Relaxed structures: Ti4AgC3

The amount of Cu in Ti4AgC3 was varied, by putting it in place of one Ag atom in cells of 48 and 32 atoms. In each cell the atoms and the lattice relaxed.

Ti4AgC3 (P63/mmc), relaxed in PBEsol:
{"group": "P6_3/mmc", "cell": {"a": 3.047, "c": 23.648}, "sites": [["Ag", "2c", "1/3", "2/3", 0.25], ["C", "2a", 0, 0, 0], ["C", "4f", "1/3", "2/3", 0.6068], ["Ti", "4e", 0, 0, 0.1514], ["Ti", "4f", "1/3", "2/3", 0.0504]]}

Ti4AgC3 (P63/mmc), relaxed in HSE06:
{"group": "P6_3/mmc", "cell": {"a": 3.055, "c": 23.946}, "sites": [["Ag", "2c", "1/3", "2/3", 0.25], ["C", "2a", 0, 0, 0], ["C", "4f", "1/3", "2/3", 0.6062], ["Ti", "4e", 0, 0, 0.1501], ["Ti", "4f", "1/3", "2/3", 0.0498]]}

Ti4AgC3 (P63/mmc), relaxed in HSEsol:
{"group": "P6_3/mmc", "cell": {"a": 3.034, "c": 23.708}, "sites": [["Ag", "2c", "1/3", "2/3", 0.25], ["C", "2a", 0, 0, 0], ["C", "4f", "1/3", "2/3", 0.6065], ["Ti", "4e", 0, 0, 0.1509], ["Ti", "4f", "1/3", "2/3", 0.0501]]}

Cu substituting for Ag in Ti4AgC3 (P63/mmc), 16.7% Cu, relaxed in r2SCAN:
{"group": "P-62m", "cell": {"a": 5.313, "c": 23.778}, "sites": [["Ag", "2d", "1/3", "2/3", 0.5], ["Ag", "3f", 0, 0.6666, 0], ["C", "2e", 0, 0, 0.1439], ["C", "4h", "1/3", "2/3", 0.1439], ["C", "6i", 0, 0.3333, 0.2514], ["C", "6i", 0, 0.666, 0.3588], ["Cu", "1b", 0, 0, 0.5], ["Ti", "2e", 0, 0, 0.3018], ["Ti", "4h", "1/3", "2/3", 0.3021], ["Ti", "6i", 0, 0.3296, 0.4035], ["Ti", "6i", 0, 0.3333, 0.0995], ["Ti", "6i", 0, 0.6666, 0.2009]]}

Cu substituting for Ag in Ti4AgC3 (P63/mmc), 16.7% Cu, relaxed in PBEsol:
{"group": "P-62m", "cell": {"a": 5.272, "c": 23.522}, "sites": [["Ag", "2c", "1/3", "2/3", 0], ["Ag", "3g", 0, 0.3334, 0.5], ["C", "2e", 0, 0, 0.3562], ["C", "4h", "1/3", "2/3", 0.3561], ["C", "6i", 0, 0.3341, 0.1413], ["C", "6i", 0, 0.6667, 0.2487], ["Cu", "1a", 0, 0, 0], ["Ti", "2e", 0, 0, 0.1981], ["Ti", "4h", "1/3", "2/3", 0.1978], ["Ti", "6i", 0, 0.3334, 0.2993], ["Ti", "6i", 0, 0.6667, 0.401], ["Ti", "6i", 0, 0.6702, 0.0961]]}

Cu substituting for Ag in Ti4AgC3 (P63/mmc), 16.7% Cu, relaxed in HSE06:
{"group": "P-62m", "cell": {"a": 5.287, "c": 23.852}, "sites": [["Ag", "2d", "1/3", "2/3", 0.5], ["Ag", "3f", 0, 0.6666, 0], ["C", "2e", 0, 0, 0.1445], ["C", "4h", "1/3", "2/3", 0.1445], ["C", "6i", 0, 0.3333, 0.2511], ["C", "6i", 0, 0.6661, 0.3577], ["Cu", "1b", 0, 0, 0.5], ["Ti", "2e", 0, 0, 0.3011], ["Ti", "4h", "1/3", "2/3", 0.3013], ["Ti", "6i", 0, 0.331, 0.4019], ["Ti", "6i", 0, 0.3333, 0.1004], ["Ti", "6i", 0, 0.6666, 0.2011]]}

Cu substituting for Ag in Ti4AgC3 (P63/mmc), 16.7% Cu, relaxed in HSEsol:
{"group": "P-62m", "cell": {"a": 5.25, "c": 23.619}, "sites": [["Ag", "2c", "1/3", "2/3", 0], ["Ag", "3g", 0, 0.3334, 0.5], ["C", "2e", 0, 0, 0.3558], ["C", "4h", "1/3", "2/3", 0.3558], ["C", "6i", 0, 0.334, 0.142], ["C", "6i", 0, 0.6667, 0.2489], ["Cu", "1a", 0, 0, 0], ["Ti", "2e", 0, 0, 0.1986], ["Ti", "4h", "1/3", "2/3", 0.1984], ["Ti", "6i", 0, 0.3334, 0.2992], ["Ti", "6i", 0, 0.6667, 0.4004], ["Ti", "6i", 0, 0.6692, 0.0973]]}

Cu substituting for Ag in Ti4AgC3 (P63/mmc), 25% Cu, relaxed in r2SCAN:
{"group": "P-6m2", "cell": {"a": 3.07, "c": 47.19}, "sites": [["Ag", "1b", 0, 0, 0.5], ["Ag", "2h", "1/3", "2/3", 0.2467], ["C", "2g", 0, 0, 0.1741], ["C", "2g", 0, 0, 0.3192], ["C", "2h", "1/3", "2/3", 0.066], ["C", "2h", "1/3", "2/3", 0.4275], ["C", "2i", "2/3", "1/3", 0.12], ["C", "2i", "2/3", "1/3", 0.3733], ["Cu", "1a", 0, 0, 0], ["Ti", "2g", 0, 0, 0.0945], ["Ti", "2g", 0, 0, 0.3988], ["Ti", "2h", "1/3", "2/3", 0.1455], ["Ti", "2h", "1/3", "2/3", 0.3479], ["Ti", "2i", "2/3", "1/3", 0.0431], ["Ti", "2i", "2/3", "1/3", 0.1966], ["Ti", "2i", "2/3", "1/3", 0.2968], ["Ti", "2i", "2/3", "1/3", 0.4499]]}

Cu substituting for Ag in Ti4AgC3 (P63/mmc), 25% Cu, relaxed in PBEsol:
{"group": "P-6m2", "cell": {"a": 3.047, "c": 46.679}, "sites": [["Ag", "1b", 0, 0, 0.5], ["Ag", "2h", "1/3", "2/3", 0.2468], ["C", "2g", 0, 0, 0.1743], ["C", "2g", 0, 0, 0.3193], ["C", "2h", "1/3", "2/3", 0.0662], ["C", "2h", "1/3", "2/3", 0.4275], ["C", "2i", "2/3", "1/3", 0.1202], ["C", "2i", "2/3", "1/3", 0.3734], ["Cu", "1a", 0, 0, 0], ["Ti", "2g", 0, 0, 0.0947], ["Ti", "2g", 0, 0, 0.3989], ["Ti", "2h", "1/3", "2/3", 0.1458], ["Ti", "2h", "1/3", "2/3", 0.3479], ["Ti", "2i", "2/3", "1/3", 0.0432], ["Ti", "2i", "2/3", "1/3", 0.197], ["Ti", "2i", "2/3", "1/3", 0.2967], ["Ti", "2i", "2/3", "1/3", 0.4501]]}

Cu substituting for Ag in Ti4AgC3 (P63/mmc), 25% Cu, relaxed in HSE06:
{"group": "P-6m2", "cell": {"a": 3.053, "c": 47.36}, "sites": [["Ag", "1b", 0, 0, 0.5], ["Ag", "2h", "1/3", "2/3", 0.2471], ["C", "2g", 0, 0, 0.1743], ["C", "2g", 0, 0, 0.3198], ["C", "2h", "1/3", "2/3", 0.0671], ["C", "2h", "1/3", "2/3", 0.4272], ["C", "2i", "2/3", "1/3", 0.1206], ["C", "2i", "2/3", "1/3", 0.3735], ["Cu", "1a", 0, 0, 0], ["Ti", "2g", 0, 0, 0.0954], ["Ti", "2g", 0, 0, 0.3988], ["Ti", "2h", "1/3", "2/3", 0.1459], ["Ti", "2h", "1/3", "2/3", 0.3484], ["Ti", "2i", "2/3", "1/3", 0.0444], ["Ti", "2i", "2/3", "1/3", 0.1966], ["Ti", "2i", "2/3", "1/3", 0.2976], ["Ti", "2i", "2/3", "1/3", 0.4495]]}

Cu substituting for Ag in Ti4AgC3 (P63/mmc), 25% Cu, relaxed in HSEsol:
{"group": "P-6m2", "cell": {"a": 3.033, "c": 46.87}, "sites": [["Ag", "1b", 0, 0, 0.5], ["Ag", "2h", "1/3", "2/3", 0.2471], ["C", "2g", 0, 0, 0.1745], ["C", "2g", 0, 0, 0.3197], ["C", "2h", "1/3", "2/3", 0.0668], ["C", "2h", "1/3", "2/3", 0.4274], ["C", "2i", "2/3", "1/3", 0.1206], ["C", "2i", "2/3", "1/3", 0.3735], ["Cu", "1a", 0, 0, 0], ["Ti", "2g", 0, 0, 0.0952], ["Ti", "2g", 0, 0, 0.3989], ["Ti", "2h", "1/3", "2/3", 0.1459], ["Ti", "2h", "1/3", "2/3", 0.3482], ["Ti", "2i", "2/3", "1/3", 0.044], ["Ti", "2i", "2/3", "1/3", 0.1969], ["Ti", "2i", "2/3", "1/3", 0.2972], ["Ti", "2i", "2/3", "1/3", 0.4499]]}
